Relaxed structures from a DFT study of interstitial H near the interface of Si3N4 on the polar faces of Al0.25Ga0.75N

They can include metastable forms and reference structures, such as a clean host or a free molecule. Learned potentials proposed many of the starting structures, and made any amorphous part.

A periodic cell (Al20Ga55H22N146Si50, net moment 1 μB), relaxed in r2SCAN:
293
Lattice="11.4786 0 0 -0.4415 11.4701 0 -0.3003 -0.2072 23.7841" pbc="T T T"
H 7.256 10.337 0.019
N 10.196 1.196 0.475
N 0.042 6.628 0.536
N 9.173 4.403 0.679
N 6.989 1.981 0.774
N 3.831 2.714 0.83
N 0.748 3.519 0.836
N 6.09 5.027 0.759
N 2.124 8.9 0.832
N 10.561 9.681 0.813
N 4.303 11.08 0.78
N 1.634 0.418 0.936
N 3.101 5.807 0.93
N 8.304 7.372 0.914
N 5.243 8.044 0.9
N 7.466 10.426 1.002
Ga 8.737 2.498 1.244
Ga 10.14 7.859 1.327
Al 9.248 10.968 1.311
Ga 6.534 0.283 1.426
Ga 3.356 0.895 1.435
Al 0.404 1.678 1.355
Ga 5.688 3.19 1.393
Ga 2.58 4.1 1.449
Ga 10.951 4.871 1.397
Ga 7.835 5.573 1.44
Al 4.763 6.271 1.44
Ga 1.792 7.051 1.368
Al 0.839 10.19 1.407
Ga 6.985 8.634 1.536
Ga 3.9 9.33 1.491
N 8.789 2.522 3.247
N 9.226 10.944 3.226
N 0.356 1.761 3.266
N 5.662 3.33 3.348
N 10.964 4.853 3.306
N 10.103 7.849 3.285
N 0.86 10.083 3.316
N 6.526 0.215 3.368
N 3.489 0.963 3.377
N 2.575 4.065 3.394
N 7.825 5.555 3.361
N 4.823 6.337 3.361
N 1.735 7.119 3.361
N 6.947 8.621 3.442
N 3.896 9.328 3.413
Ga 1.683 0.452 3.916
Ga 10.095 1.249 3.938
Ga 6.996 2.023 3.929
Ga 9.201 4.294 3.947
Al 3.041 5.838 3.918
Ga 10.546 9.656 3.925
Ga 3.902 2.763 3.981
Ga 0.804 3.526 3.96
Al 6.086 5.066 3.968
Ga -0.033 6.617 3.987
Ga 8.332 7.352 3.97
Al 5.216 8.088 4.006
Al 2.136 8.864 3.989
Ga 7.454 10.442 3.965
Ga 4.342 11.152 4.028
N 2.996 5.859 5.839
N 1.692 0.473 5.884
N 10.094 1.242 5.888
N 6.987 1.974 5.894
N 3.895 2.766 5.919
N 0.774 3.559 5.912
N 9.253 4.313 5.895
N 6.106 5.06 5.851
N -0.031 6.572 5.937
N 8.336 7.376 5.904
N 5.192 8.148 5.883
N 2.164 8.865 5.888
N 10.535 9.664 5.875
N 7.421 10.47 5.914
N 4.368 11.145 5.975
Al 6.546 0.231 6.525
Ga 8.758 2.514 6.512
Ga 5.669 3.275 6.53
Ga 2.569 4.066 6.516
Al 10.982 4.815 6.519
Ga 7.875 5.574 6.489
Ga 4.771 6.339 6.507
Al 1.721 7.111 6.488
Ga 10.113 7.887 6.529
Ga 6.976 8.659 6.501
Al 3.892 9.383 6.517
Ga 0.832 10.158 6.542
Ga 9.21 10.931 6.537
Ga 3.453 0.981 6.556
Ga 0.383 1.753 6.55
N 6.536 0.241 8.423
N 10.991 4.808 8.416
N 7.834 5.578 8.422
N 1.726 7.117 8.376
N 6.947 8.648 8.445
N 3.92 9.355 8.404
N 3.42 1.024 8.511
N 0.415 1.72 8.516
N 8.753 2.522 8.452
N 5.633 3.311 8.482
N 2.611 4.027 8.472
N 4.822 6.349 8.458
N 10.107 7.929 8.473
N 0.847 10.206 8.511
N 9.212 10.935 8.487
Ga 9.197 4.329 9.026
Al 6.103 5.069 9.027
Ga -0.035 6.62 9.022
Ga 8.315 7.381 9.015
Al 5.219 8.121 9.024
Ga 10.086 1.258 9.103
Ga 6.973 2.02 9.103
Al 3.9 2.779 9.1
Ga 0.846 3.533 9.128
Ga 3.023 5.833 9.083
Ga 2.158 8.879 9.111
Ga 7.423 10.438 9.077
Ga 4.31 11.163 9.061
Al 1.716 0.472 9.153
Ga 10.561 9.715 9.181
N 6.124 5.077 10.898
N -0.01 6.659 10.948
N 8.348 7.408 10.935
N 5.211 8.139 10.911
N 10.065 1.319 11.046
N 3.905 2.792 10.986
N 9.191 4.333 10.956
N 2.968 5.863 11.025
N 7.426 10.448 11.034
N 4.261 11.09 10.991
N 1.67 0.468 11.062
N 7.029 2.009 11.07
N 0.819 3.511 11.127
N 2.187 8.831 11.084
N 10.559 9.774 11.204
Ga 10.973 4.879 11.517
Ga 4.781 6.325 11.548
Ga 6.981 8.641 11.544
Ga 6.45 0.2 11.619
Al 0.352 1.719 11.643
Al 8.775 2.592 11.58
Ga 5.669 3.305 11.639
Ga 7.845 5.633 11.553
Ga 10.117 7.924 11.58
Al 3.935 9.323 11.61
Ga 3.457 1.002 11.705
Al 1.683 7.088 11.671
Ga 9.127 11.049 11.74
Ga 2.618 4.071 11.781
Ga 0.947 10.146 11.857
H 0.236 1.495 13.22
H 3.645 1.085 13.279
N 8.962 2.944 13.389
N 4.925 6.256 13.45
N 5.639 11.332 13.439
N 5.648 3.498 13.55
N 10.801 5.21 13.452
N 8.073 5.767 13.503
N 1.408 7.161 13.548
N 10.003 7.824 13.493
N 7.007 8.321 13.452
N 4.065 8.786 13.577
N 2.956 4.31 13.651
N 9.022 -0.007 13.787
H 6.605 3.675 13.844
N 1.552 9.825 13.824
H -0.01 4.534 13.867
Si 9.162 4.559 13.93
Si 8.396 7.398 13.897
H 4.241 9.739 13.94
Si 5.483 7.709 14.042
Si -0.191 6.838 14.108
Si 4.58 4.741 14.153
H 0.445 2.627 14.28
Si 2.404 8.358 14.312
H 9.341 10.999 14.319
Si 5.486 1.208 14.473
Si 6.953 11.167 14.489
Si 8.802 1.718 14.564
N 0.556 3.373 14.983
N 7.234 1.346 15.121
Si 2.194 3.868 15.097
Si 0.885 10.578 15.128
N 1.484 0.775 15.411
H 9.037 8.969 15.351
N 9.218 4.316 15.597
N 10.653 10.585 15.583
N 3.347 2.682 15.701
N 8.585 8.094 15.686
N 10.077 1.813 15.773
N 5.743 7.632 15.768
N 6.591 10.182 15.828
N 4.587 0.302 15.864
N 4.695 4.82 15.914
N -0.366 6.781 15.874
Si 10.626 3.429 16.01
N 2.84 8.037 16.002
Si -0.134 0.775 16.153
Si 3.003 1.126 16.174
H 9.075 5.094 16.224
N 1.954 5.221 16.248
Si 7.001 8.63 16.346
Si 4.549 3.304 16.778
Si 9.905 7.576 16.82
Si 4.392 7.872 16.762
N 1.315 10.001 16.772
Si 5.237 10.811 16.838
H 6.409 1.996 16.887
Si 3.454 5.348 17.044
Si 0.516 5.706 17.011
Si -0.319 10.191 17.209
N 5.697 2.322 17.549
N 11.066 4.183 17.462
Si 2.538 9.127 17.469
N 4.287 9.479 17.471
H 6.799 6.032 17.694
N 2.57 1.327 17.814
N 10.346 8.905 17.844
N -0.147 0.3 17.89
N 9.375 6.428 17.931
N 3.519 3.961 18.033
N 4.061 6.654 17.953
N 7.114 8.735 18.041
N 6.858 0.088 18.059
H 2.018 0.599 18.237
N 0.593 6.713 18.444
H 8.749 2.102 18.476
Si 7.911 5.972 18.656
Si 2.675 2.717 18.785
Si 7.378 10.341 18.769
Si 10.055 3.853 18.902
Si 5.913 1.262 19
N 9.627 2.177 18.986
N 8.35 4.41 19.186
Si 10.559 6.476 19.236
N 2.092 8.822 19.206
Si 10.356 0.666 19.302
N 8.982 10.645 19.391
Si 10.116 9.277 19.546
Si 6.493 8.098 19.602
Si 4.27 6.248 19.676
N 4.97 -0.081 19.812
N 1.294 3.009 19.819
Si 1.598 7.241 19.802
N 10.916 4.944 19.932
N 3.8 2.289 19.989
N 5.426 4.885 20.018
N 2.556 5.829 20.122
N 7.496 6.834 20.114
N 4.886 7.893 20.14
N 6.394 2.46 20.221
N 9.895 7.738 20.177
N 6.633 9.727 20.192
Si 7.109 4.023 20.292
N 2.136 0.295 20.378
Si 1.121 4.628 20.469
N -0.03 9.865 20.505
Si 1.718 10.04 20.457
Si 4.891 3.354 20.609
Si 3.769 0.729 20.652
Si 4.775 9.722 20.667
Si 1.127 1.582 20.911
N 10.985 0.922 21.008
H -0.382 10.691 21.008
Si 8.694 7.346 21.336
N 0.704 7.343 21.417
H 0.175 8.216 21.386
N 3.137 9.857 21.545
Si 7.258 10.075 21.788
N 8.366 0.264 22.022
N 7.349 4.302 22.03
N 0.768 4.812 22.18
N 9.546 6.009 22.22
N 8.21 8.727 22.178
N 4.07 0.931 22.331
N 4.509 3.637 22.265
N 5.528 10.133 22.272
H 7.562 0.809 22.36
Si 9.803 1.244 22.386
N 1.666 2.286 22.395
N 10.104 3.022 22.379
H 5.478 6.131 22.382
Si -0.163 6.226 22.507
Si 8.955 4.387 22.69
Si 5.765 4.742 22.791
Si 4.049 10.821 22.818
Si 3.422 2.405 22.895
Si 0.367 3.336 22.898
H 1.903 8.674 23.595
H 10.21 9.451 23.573
H 7.946 7.327 23.688
H 4.971 7.899 23.663

A periodic cell (Al20Ga55H22N146Si50, net moment 1 μB), relaxed in r2SCAN:
293
Lattice="11.4786 0 0 -0.4415 11.4701 0 -0.3003 -0.2072 23.7841" pbc="T T T"
N 10.214 1.2 0.492
N 0.052 6.621 0.535
N 9.181 4.402 0.685
N 4.33 11.075 0.749
N 7.008 1.975 0.773
N 3.857 2.705 0.831
N 0.764 3.515 0.843
N 6.087 5.018 0.756
N 2.135 8.893 0.827
N 10.572 9.674 0.808
N 1.65 0.411 0.941
N 3.109 5.798 0.936
N 8.309 7.364 0.903
N 5.252 8.036 0.895
N 7.483 10.415 0.98
Ga 8.757 2.493 1.245
Ga 10.146 7.85 1.317
Al 9.259 10.961 1.305
Ga 6.558 0.269 1.409
Ga 3.377 0.88 1.426
Al 0.419 1.673 1.359
Ga 5.707 3.179 1.396
Ga 10.961 4.867 1.397
Ga 7.838 5.568 1.433
Al 4.768 6.265 1.442
Ga 1.799 7.042 1.364
Al 0.847 10.181 1.4
Ga 2.592 4.09 1.451
Ga 6.996 8.631 1.525
Ga 3.912 9.328 1.473
N 9.232 10.932 3.223
N 0.365 1.748 3.27
N 8.795 2.51 3.25
N 10.968 4.84 3.308
N 10.105 7.836 3.279
N 0.864 10.069 3.311
N 6.534 0.2 3.357
N 3.498 0.947 3.372
N 5.669 3.315 3.35
N 2.582 4.049 3.397
N 7.826 5.543 3.356
N 4.827 6.324 3.362
N 1.739 7.106 3.361
N 6.951 8.609 3.435
N 3.9 9.317 3.401
Ga 1.69 0.437 3.91
Ga 10.102 1.235 3.936
Ga 7.003 2.006 3.926
Ga 9.203 4.283 3.944
Al 3.044 5.824 3.916
Ga 10.55 9.643 3.919
Ga 3.908 2.746 3.978
Ga 0.809 3.513 3.96
Al 6.09 5.052 3.966
Ga -0.031 6.605 3.982
Ga 8.334 7.338 3.964
Al 5.219 8.075 3.999
Al 2.14 8.851 3.982
Ga 7.46 10.428 3.959
Ga 4.351 11.137 4.021
N 6.103 5.039 5.85
N 2.995 5.84 5.84
N 1.691 0.455 5.883
N 10.094 1.222 5.888
N 6.985 1.952 5.895
N 3.892 2.745 5.92
N 0.771 3.539 5.914
N 9.248 4.296 5.893
N -0.035 6.554 5.933
N 8.332 7.356 5.901
N 5.188 8.126 5.88
N 2.162 8.848 5.884
N 10.533 9.647 5.871
N 7.42 10.451 5.911
N 4.367 11.124 5.973
Al 6.544 0.208 6.523
Ga 8.759 2.495 6.506
Ga 5.666 3.254 6.524
Ga 2.566 4.046 6.513
Al 10.978 4.798 6.514
Ga 7.87 5.554 6.489
Ga 4.77 6.317 6.507
Al 1.716 7.092 6.481
Ga 10.109 7.87 6.523
Ga 6.973 8.639 6.494
Al 3.889 9.361 6.513
Ga 0.828 10.14 6.54
Ga 9.208 10.911 6.535
Ga 3.45 0.958 6.553
Ga 0.381 1.732 6.551
N 6.527 0.212 8.426
N 8.749 2.498 8.447
N 10.98 4.787 8.41
N 7.818 5.55 8.424
N 1.715 7.094 8.371
N 6.936 8.622 8.438
N 3.911 9.325 8.402
N 3.411 0.997 8.515
N 0.406 1.695 8.523
N 5.621 3.281 8.481
N 2.6 4.002 8.473
N 4.818 6.313 8.466
N 10.096 7.907 8.465
N 0.836 10.187 8.513
N 9.202 10.911 8.487
Ga 9.189 4.307 9.026
Al 6.098 5.029 9.039
Ga -0.05 6.599 9.019
Ga 8.304 7.356 9.008
Al 5.211 8.089 9.019
Ga 10.076 1.231 9.107
Ga 6.971 1.996 9.082
Al 3.887 2.753 9.091
Ga 0.829 3.513 9.123
Ga 3.009 5.812 9.076
Ga 2.142 8.854 9.105
Ga 7.418 10.404 9.076
Ga 4.298 11.13 9.054
Al 1.706 0.449 9.161
Ga 10.549 9.689 9.184
N 9.176 4.308 10.95
N 6.114 5 10.932
N -0.035 6.638 10.94
N 8.327 7.379 10.917
N 5.194 8.089 10.905
N 3.885 2.763 10.99
N 2.946 5.84 11.021
N 7.412 10.41 11.039
N 4.244 11.047 10.993
N 1.669 0.45 11.086
N 10.049 1.292 11.054
N 7.022 1.981 11.052
N 0.798 3.491 11.122
N 2.16 8.804 11.074
N 10.54 9.752 11.204
Ga 10.948 4.864 11.523
Ga 4.765 6.273 11.533
Ga 6.446 0.169 11.573
Al 0.335 1.703 11.648
Al 8.765 2.576 11.581
Ga 5.652 3.23 11.617
Ga 7.843 5.619 11.58
Ga 10.082 7.896 11.597
Ga 6.967 8.595 11.556
Al 3.909 9.267 11.598
Ga 3.458 0.967 11.698
Al 1.651 7.066 11.666
Ga 2.583 4.056 11.765
Ga 9.11 11.021 11.756
Ga 0.923 10.114 11.867
H 0.211 1.504 13.224
H 3.692 1.135 13.276
N 6.064 0.034 13.4
N 8.899 2.94 13.392
N 10.765 5.196 13.448
N 4.981 6.116 13.426
N 6.957 8.284 13.444
N 8.049 5.772 13.497
N 1.368 7.143 13.535
N 9.973 7.816 13.488
N 4.028 8.696 13.547
N 2.916 4.285 13.637
N 5.543 3.15 13.715
N 8.975 -0.012 13.816
N 1.532 9.824 13.821
H 6.515 3.402 13.935
H -0.047 4.528 13.869
Si 9.118 4.564 13.935
H 4.228 9.628 13.947
Si 8.376 7.419 14.005
Si 5.462 7.619 14.028
Si -0.238 6.837 14.114
Si 4.517 4.671 14.183
H 0.413 2.643 14.287
Si 2.349 8.335 14.307
Si 5.561 1.352 14.429
H 9.269 10.963 14.373
Si 6.901 11.181 14.484
Si 8.795 1.714 14.575
N 0.52 3.384 14.992
Si 2.139 3.903 15.101
Si 0.846 10.589 15.119
N 7.212 1.377 15.163
N 1.469 0.796 15.375
N 9.183 4.326 15.604
N 10.622 10.637 15.555
N 4.586 0.462 15.73
N 3.335 2.742 15.682
N 5.658 7.632 15.738
N 8.448 7.875 15.709
N 6.455 10.157 15.749
N 10.059 1.832 15.764
N 4.665 4.857 15.91
N -0.405 6.795 15.87
Si 10.586 3.447 16.023
N 2.766 8.016 15.993
Si -0.151 0.799 16.148
Si 2.972 1.182 16.11
H 9.029 5.12 16.211
N 1.921 5.242 16.241
Si 6.996 8.585 16.275
Si 4.338 7.908 16.729
Si 5.136 10.827 16.72
Si 4.525 3.365 16.782
Si 9.789 7.602 16.763
N 1.239 10.004 16.755
H 6.457 2.118 16.899
Si 3.413 5.394 17.046
Si 0.477 5.744 17.002
Si -0.409 10.2 17.177
H 8.214 10.942 17.34
Si 2.455 9.127 17.444
N 4.178 9.548 17.365
N 5.71 2.431 17.525
N 11.064 4.173 17.471
H 6.837 5.998 17.684
N 2.573 1.333 17.766
N 10.28 8.919 17.841
N -0.162 0.325 17.886
N 9.419 6.425 17.942
N 4.036 6.696 17.945
N 3.498 3.996 18.034
N 7.072 8.735 17.97
N 6.599 0.073 18.087
H 1.976 0.618 18.156
N 0.62 6.738 18.435
Si 7.949 5.99 18.647
Si 7.515 10.386 18.564
Si 2.719 2.701 18.766
Si 10.073 3.858 18.916
Si 5.755 1.417 19.003
N 9.656 2.182 19.054
N 8.394 4.443 19.238
Si 10.589 6.488 19.229
N 2.103 8.834 19.193
Si 10.389 0.647 19.342
H 8.686 2.172 19.359
Si 6.545 8.161 19.537
Si 10.149 9.288 19.572
N 9.045 10.639 19.563
Si 4.294 6.302 19.667
N 5.001 -0.129 19.783
N 4.02 2.197 19.805
Si 1.613 7.255 19.798
N 1.438 3.014 19.882
N 10.983 4.949 19.923
N 5.438 4.92 20.014
N 2.592 5.86 20.13
N 7.517 6.874 20.087
N 4.933 7.94 20.101
N 6.706 9.795 20.096
N 6.455 2.513 20.221
N 9.944 7.739 20.194
Si 7.124 4.097 20.31
N 2.171 0.32 20.354
Si 1.755 10.052 20.443
Si 1.18 4.649 20.478
N 0.029 9.858 20.531
Si 3.81 0.68 20.637
Si 4.929 3.377 20.595
Si 4.858 9.729 20.627
Si 1.167 1.579 20.942
H -0.334 10.669 21.048
N 11.044 0.921 21.06
Si 8.712 7.365 21.319
N 0.742 7.349 21.432
H 0.216 8.224 21.403
N 3.191 9.896 21.511
Si 7.331 10.113 21.695
N 8.404 0.302 22.028
N 7.347 4.345 22.049
N 4.486 3.645 22.231
N 0.806 4.815 22.188
N 9.564 6.012 22.214
N 8.229 8.743 22.163
N 5.593 10.155 22.227
N 4.116 0.95 22.301
Si 9.843 1.253 22.399
N 1.698 2.279 22.427
N 10.124 3.035 22.391
H 5.439 6.14 22.389
H 7.614 0.801 22.453
Si -0.144 6.225 22.497
Si 8.968 4.401 22.697
Si 5.753 4.755 22.789
Si 4.112 10.826 22.785
Si 3.44 2.399 22.902
Si 0.389 3.343 22.904
H 1.903 8.662 23.589
H 10.212 9.444 23.567
H 7.951 7.322 23.676
H 4.984 7.882 23.658
H 7.003 10.094 23.775

A periodic cell (Al20Ga55H22N146Si50, charge +1), relaxed in r2SCAN:
293
Lattice="11.4786 0 0 -0.4415 11.4701 0 -0.3003 -0.2072 23.7841" pbc="T T T"
H 7.282 10.283 0.007
N 10.232 1.173 0.493
N 0.073 6.592 0.534
N 9.198 4.376 0.686
N 4.339 11.072 0.731
N 7.026 1.956 0.756
N 3.888 2.666 0.801
N 0.786 3.484 0.838
N 6.097 4.997 0.759
N 2.148 8.874 0.826
N 10.584 9.652 0.81
N 1.663 0.389 0.932
N 3.127 5.775 0.922
N 8.323 7.343 0.905
N 5.265 8.021 0.897
N 7.491 10.397 0.989
Ga 8.77 2.472 1.254
Ga 10.162 7.828 1.321
Al 9.273 10.938 1.313
Ga 6.57 0.259 1.419
Ga 3.383 0.862 1.433
Al 0.435 1.648 1.367
Ga 5.725 3.154 1.399
Ga 2.618 4.064 1.438
Ga 10.983 4.84 1.399
Ga 7.854 5.548 1.437
Al 4.778 6.251 1.448
Ga 1.819 7.021 1.367
Al 0.859 10.161 1.403
Ga 7.009 8.609 1.536
Ga 3.924 9.318 1.469
N 9.24 10.919 3.225
N 0.375 1.733 3.272
N 8.804 2.496 3.25
N 5.68 3.302 3.347
N 10.981 4.824 3.306
N 10.116 7.823 3.279
N 0.873 10.059 3.312
N 6.542 0.192 3.359
N 3.506 0.936 3.371
N 2.596 4.034 3.385
N 7.836 5.529 3.356
N 4.836 6.313 3.362
N 1.751 7.093 3.358
N 6.96 8.597 3.44
N 3.91 9.31 3.395
Ga 1.699 0.424 3.919
Ga 10.111 1.222 3.941
Ga 7.012 1.996 3.935
Ga 9.214 4.27 3.946
Al 3.054 5.81 3.917
Ga 10.559 9.63 3.923
Ga 3.918 2.735 3.982
Ga 0.822 3.499 3.96
Al 6.099 5.042 3.966
Ga -0.02 6.592 3.981
Ga 8.344 7.327 3.967
Al 5.226 8.067 4.001
Al 2.15 8.841 3.981
Ga 7.468 10.417 3.963
Ga 4.358 11.127 4.025
N 6.108 5.035 5.85
N 2.999 5.835 5.839
N 1.697 0.451 5.888
N 10.099 1.22 5.891
N 6.99 1.95 5.899
N 3.899 2.741 5.921
N 0.777 3.535 5.912
N 9.253 4.291 5.893
N -0.03 6.551 5.93
N 8.337 7.353 5.901
N 5.191 8.125 5.88
N 2.167 8.846 5.883
N 10.538 9.644 5.873
N 7.424 10.449 5.912
N 4.372 11.123 5.975
Al 6.549 0.206 6.526
Ga 8.763 2.493 6.512
Ga 5.672 3.253 6.528
Ga 2.57 4.043 6.512
Al 10.982 4.795 6.512
Ga 7.875 5.552 6.489
Ga 4.775 6.316 6.505
Al 1.719 7.09 6.479
Ga 10.112 7.867 6.523
Ga 6.978 8.637 6.493
Al 3.892 9.36 6.514
Ga 0.832 10.137 6.543
Ga 9.212 10.908 6.537
Ga 3.455 0.956 6.557
Ga 0.385 1.729 6.554
N 6.527 0.217 8.429
N 10.977 4.792 8.408
N 7.819 5.559 8.423
N 1.712 7.102 8.367
N 6.937 8.629 8.437
N 3.91 9.335 8.404
N 3.413 1.003 8.523
N 0.406 1.698 8.529
N 8.746 2.503 8.455
N 5.623 3.286 8.485
N 2.598 4.008 8.472
N 4.819 6.323 8.464
N 10.094 7.914 8.465
N 0.836 10.195 8.52
N 9.203 10.916 8.49
Ga 9.185 4.316 9.025
Al 6.099 5.04 9.035
Ga -0.053 6.605 9.014
Ga 8.303 7.364 9.01
Al 5.213 8.1 9.015
Ga 10.073 1.236 9.11
Ga 6.969 1.997 9.092
Al 3.888 2.763 9.085
Ga 0.824 3.52 9.117
Ga 3.008 5.821 9.063
Ga 2.142 8.861 9.104
Ga 7.418 10.41 9.075
Ga 4.303 11.137 9.054
Al 1.707 0.456 9.165
Ga 10.547 9.694 9.183
N 6.11 5.022 10.927
N -0.046 6.651 10.937
N 8.319 7.398 10.922
N 5.194 8.116 10.902
N 3.88 2.781 10.989
N 9.163 4.325 10.95
N 2.942 5.857 11.005
N 7.412 10.422 11.038
N 4.247 11.064 11.004
N 1.679 0.468 11.11
N 10.042 1.303 11.061
N 7.012 1.985 11.068
N 0.785 3.505 11.114
N 2.157 8.818 11.074
N 10.537 9.768 11.208
Ga 10.935 4.879 11.517
Ga 4.761 6.303 11.509
Ga 6.454 0.167 11.603
Al 0.326 1.721 11.65
Al 8.757 2.592 11.581
Ga 5.653 3.257 11.614
Ga 7.834 5.642 11.584
Ga 10.075 7.912 11.599
Ga 6.965 8.616 11.563
Al 3.904 9.281 11.6
Ga 3.476 0.989 11.655
Ga 2.563 4.077 11.737
Al 1.642 7.077 11.653
Ga 9.101 11.031 11.754
Ga 0.917 10.121 11.868
H 0.195 1.523 13.225
H 3.885 1.216 13.299
N 6.029 -0.039 13.426
N 8.885 2.97 13.388
N 10.743 5.217 13.442
N 4.969 6.171 13.402
N 8.031 5.816 13.509
N 1.351 7.152 13.519
N 9.963 7.844 13.496
N 6.952 8.347 13.467
N 2.877 4.325 13.607
N 4.011 8.719 13.553
N 5.504 3.2 13.681
N 1.521 9.833 13.822
N 8.91 0.008 13.857
H 6.471 3.424 13.94
H -0.074 4.544 13.861
Si 9.094 4.594 13.932
H 4.199 9.661 13.938
Si 8.366 7.465 14.021
Si 5.458 7.664 14.025
Si 4.481 4.724 14.123
Si -0.252 6.85 14.102
Si 5.413 1.328 14.335
H 0.373 2.653 14.256
Si 2.333 8.334 14.293
H 9.217 10.987 14.39
Si 8.737 1.741 14.559
Si 6.836 11.225 14.567
N 0.489 3.383 14.974
N 7.128 1.443 15.115
Si 2.105 3.919 15.066
Si 0.826 10.591 15.115
N 1.424 0.805 15.358
N 3.314 2.756 15.629
N 9.161 4.344 15.6
N 10.6 10.63 15.566
N 4.508 0.467 15.721
N 5.663 7.704 15.742
N 8.439 7.949 15.729
N 10.006 1.834 15.765
N 4.61 4.927 15.84
N -0.415 6.798 15.861
Si 10.554 3.445 16.006
N 2.728 7.966 15.977
N 6.431 10.304 15.957
Si -0.194 0.803 16.128
Si 2.926 1.204 16.077
H 9.025 5.138 16.21
N 1.888 5.213 16.248
Si 6.982 8.67 16.312
H 6.568 2.221 16.607
Si 4.542 3.418 16.648
Si 4.307 7.891 16.703
Si 9.797 7.625 16.756
N 1.241 10.012 16.754
Si 4.946 10.868 16.837
Si 3.386 5.398 17.021
Si 0.45 5.729 16.993
Si -0.401 10.211 17.18
N 5.891 2.63 17.292
Si 2.41 9.067 17.437
N 4.112 9.483 17.364
N 11.041 4.151 17.463
N 2.552 1.343 17.734
H 6.851 6.026 17.678
H 8.075 -0.029 17.858
N -0.179 0.334 17.877
N 9.443 6.436 17.929
N 4.025 6.681 17.932
N 10.318 8.917 17.855
N 3.565 3.976 17.984
N 7.142 8.759 18.019
H 1.953 0.634 18.128
N 0.628 6.711 18.429
N 5.668 0.132 18.508
Si 7.983 5.997 18.62
Si 2.76 2.695 18.718
Si 5.771 1.839 18.791
Si 7.645 10.292 18.765
Si 10.079 3.831 18.915
N 9.652 2.16 19.096
N 8.422 4.463 19.233
Si 10.608 6.446 19.227
N 2.091 8.788 19.196
Si 10.424 0.639 19.359
H 8.73 2.166 19.529
Si 4.287 6.273 19.642
Si 6.575 8.124 19.56
Si 10.256 9.234 19.599
N 9.159 10.574 19.589
N 4.452 11.005 19.62
N 4.156 2.142 19.682
Si 1.615 7.217 19.802
N 1.542 2.994 19.894
N 11.016 4.906 19.916
N 5.437 4.932 20.01
N 6.507 2.606 20.148
N 2.606 5.825 20.115
N 7.548 6.837 20.094
N 4.961 7.881 20.103
N 6.741 9.766 20.148
N 9.984 7.698 20.205
N 2.23 0.302 20.312
Si 7.145 4.205 20.318
Si 1.8 10.027 20.431
Si 3.896 0.596 20.53
Si 1.214 4.617 20.479
Si 4.955 3.383 20.595
N 0.092 9.824 20.584
Si 4.83 9.586 20.669
Si 1.225 1.544 20.934
N 11.093 0.897 21.058
H -0.286 10.641 21.081
Si 8.753 7.327 21.335
N 0.779 7.303 21.445
H 0.278 8.193 21.442
N 3.211 9.863 21.517
Si 7.344 10.066 21.758
N 8.432 0.261 22.031
N 7.357 4.359 22.056
N 4.201 0.928 22.196
N 4.501 3.615 22.212
N 0.834 4.771 22.184
N 9.595 5.971 22.212
N 8.249 8.694 22.179
N 5.598 10.085 22.237
Si 9.874 1.221 22.417
N 1.735 2.232 22.423
N 10.141 3 22.388
H 5.422 6.116 22.387
H 7.65 0.77 22.464
Si -0.111 6.184 22.507
Si 8.989 4.372 22.706
Si 5.759 4.743 22.803
Si 4.133 10.811 22.775
Si 3.474 2.344 22.874
Si 0.418 3.301 22.902
H 1.911 8.641 23.588
H 10.229 9.422 23.57
H 7.962 7.308 23.68
H 5.001 7.865 23.661
